Relaxed structures: Pca21 HfO2(210) on Ibam SiSe2(100)

2 cells of HfO2(210) on 2 of SiSe2(100), with [001] along [010]; the film is strained by +3.5% and −4.3% in the plane and +0.3% along its normal. The learned potential PET-MAD placed the film on the substrate, for up to three pairs of terminations. DFT then relaxed up to 6 Å on each side of the interface, with the rest of the substrate held and the rest of the film rigid, and the same atoms of each slab alone.

The strained slab of Pca21 HfO2(210) alone (64 Hf and 128 O atoms), relaxed in r2SCAN+rVV10:
192
Lattice="0 9.6415 0 -11.7015 0 0 0 0 32" pbc="T T F"
O -7.122 1.885 6.941
O -7.122 6.705 6.94
O -1.468 2.079 6.994
O -1.468 6.899 6.994
Hf -11.535 1.175 7.604
Hf -11.535 5.996 7.604
O -9.909 2.36 7.711
O -9.909 7.18 7.711
Hf -5.765 3.009 7.77
Hf -5.765 7.83 7.77
O -4.093 1.957 7.921
O -9.786 4.79 7.924
O -4.093 6.778 7.921
O -9.786 9.611 7.924
O -4.093 4.366 8.031
O -4.093 9.187 8.03
Hf -2.419 3.254 8.312
O -0.594 4.276 8.322
Hf -2.418 8.074 8.312
O -0.594 9.097 8.321
Hf -8.268 1.174 8.427
Hf -8.268 5.995 8.427
O -7.01 4.309 8.65
O -7.011 9.13 8.65
Hf -10.389 3.543 9.376
Hf -10.389 8.364 9.376
O -11.7 1.844 9.457
O -6.255 1.94 9.473
O -11.7 6.665 9.457
O -6.255 6.76 9.473
Hf -4.322 0.891 9.641
Hf -4.322 5.712 9.641
O -2.646 2.171 10.018
O -2.646 6.992 10.018
O -8.838 2.317 10.139
O -8.838 7.138 10.139
O -2.615 4.589 10.247
O -2.614 9.41 10.247
O -8.813 4.732 10.373
O -8.813 9.552 10.373
O -5.134 4.084 10.648
O -5.134 8.905 10.648
Hf -7.109 3.55 10.668
Hf -7.109 8.371 10.668
Hf -1.068 1.006 10.992
O -11.585 4.131 10.972
Hf -1.069 5.827 10.992
O -11.585 8.952 10.972
O -4.497 1.649 11.707
O -4.497 6.47 11.707
Hf -3.383 3.405 11.763
Hf -3.383 8.225 11.763
Hf -9.077 1.089 12.036
Hf -9.077 5.91 12.036
O -11.017 1.685 12.09
O -11.017 6.506 12.09
O -7.292 2.255 12.305
O -7.292 7.076 12.305
O -1.785 2.263 12.527
O -7.208 4.679 12.511
O -1.785 7.084 12.527
O -7.208 9.5 12.511
O -1.701 4.665 12.688
O -1.701 9.486 12.688
O -9.683 4.094 12.946
O -9.683 8.915 12.946
Hf -11.635 3.478 12.989
Hf -11.635 8.299 12.989
Hf -5.649 1.055 13.283
O -4.521 4.094 13.287
Hf -5.649 5.876 13.283
O -4.521 8.915 13.287
O -9.08 1.694 14.072
Hf -7.935 3.465 14.078
O -9.08 6.515 14.072
Hf -7.935 8.286 14.078
Hf -1.951 1.065 14.372
O -3.913 1.675 14.416
Hf -1.951 5.886 14.372
O -3.913 6.496 14.416
O -0.195 2.259 14.674
O -0.195 7.08 14.674
O -0.109 4.679 14.835
O -0.109 9.5 14.835
O -6.387 2.263 14.851
O -6.387 7.084 14.851
O -6.303 4.665 15.012
O -6.303 9.486 15.012
Hf -4.537 3.478 15.313
O -2.584 4.094 15.27
Hf -4.537 8.299 15.313
O -2.584 8.915 15.27
Hf -10.252 1.055 15.606
O -9.123 4.094 15.611
Hf -10.252 5.876 15.606
O -9.123 8.915 15.611
O -1.982 1.694 16.396
Hf -0.836 3.465 16.402
O -1.982 6.515 16.396
Hf -0.836 8.286 16.402
Hf -6.553 1.065 16.695
O -8.516 1.675 16.74
Hf -6.553 5.886 16.695
O -8.516 6.496 16.74
O -4.798 2.259 16.998
O -4.798 7.08 16.998
O -10.99 2.263 17.175
O -4.712 4.679 17.159
O -10.99 7.084 17.175
O -4.712 9.5 17.159
O -10.906 4.665 17.335
O -10.906 9.486 17.335
Hf -9.139 3.478 17.637
O -7.186 4.094 17.594
Hf -9.139 8.299 17.637
O -7.186 8.915 17.594
Hf -3.153 1.055 17.93
O -2.024 4.094 17.935
Hf -3.153 5.876 17.93
O -2.024 8.915 17.935
O -6.584 1.694 18.72
Hf -5.439 3.465 18.726
O -6.584 6.515 18.72
Hf -5.439 8.286 18.726
Hf -11.156 1.065 19.019
Hf -11.156 5.886 19.019
O -1.417 1.675 19.064
O -1.417 6.496 19.064
O -9.4 2.259 19.322
O -9.4 7.08 19.322
O -3.891 2.263 19.499
O -9.315 4.679 19.483
O -3.891 7.084 19.499
O -9.315 9.5 19.483
O -3.807 4.665 19.659
O -3.807 9.486 19.659
O -0.088 4.103 19.927
O -0.088 8.924 19.927
Hf -2.024 3.49 19.964
Hf -2.024 8.31 19.964
Hf -7.713 0.993 20.239
Hf -7.713 5.814 20.239
O -6.593 4.072 20.306
O -6.593 8.893 20.306
O -11.227 1.729 21.04
Hf -10.032 3.413 21.011
O -11.227 6.55 21.04
Hf -10.032 8.234 21.011
Hf -3.995 1.129 21.327
Hf -3.995 5.95 21.327
O -5.962 1.686 21.35
O -5.962 6.507 21.35
O -2.291 2.311 21.631
O -2.291 7.131 21.631
O -8.483 2.175 21.763
O -8.483 6.996 21.763
O -2.275 4.716 21.864
O -2.275 9.537 21.864
O -8.459 4.577 21.995
O -8.459 9.398 21.995
Hf -6.782 3.297 22.363
Hf -6.782 8.118 22.363
O -11.105 4.26 22.547
O -4.853 4.348 22.533
O -11.105 9.081 22.547
O -4.853 9.169 22.533
Hf -0.723 1.13 22.627
Hf -0.723 5.951 22.627
O -4.094 1.896 23.352
O -4.094 6.717 23.352
Hf -2.839 3.576 23.579
Hf -2.839 8.396 23.579
Hf -8.683 0.846 23.698
O -10.503 1.867 23.693
Hf -8.683 5.666 23.698
O -10.503 6.688 23.693
O -7.004 1.956 23.987
O -7.004 6.777 23.987
O -1.313 2.379 24.09
O -7.01 4.368 24.09
O -1.313 7.199 24.09
O -7.01 9.189 24.09
Hf -5.337 0.604 24.234
Hf -5.337 5.425 24.234
O -1.203 4.769 24.292
O -1.203 9.59 24.292
Hf -11.268 3.587 24.392
Hf -11.268 8.408 24.392
O -9.639 4.494 25.018
O -9.639 9.314 25.018
O -3.986 4.289 25.068
O -3.986 9.11 25.068
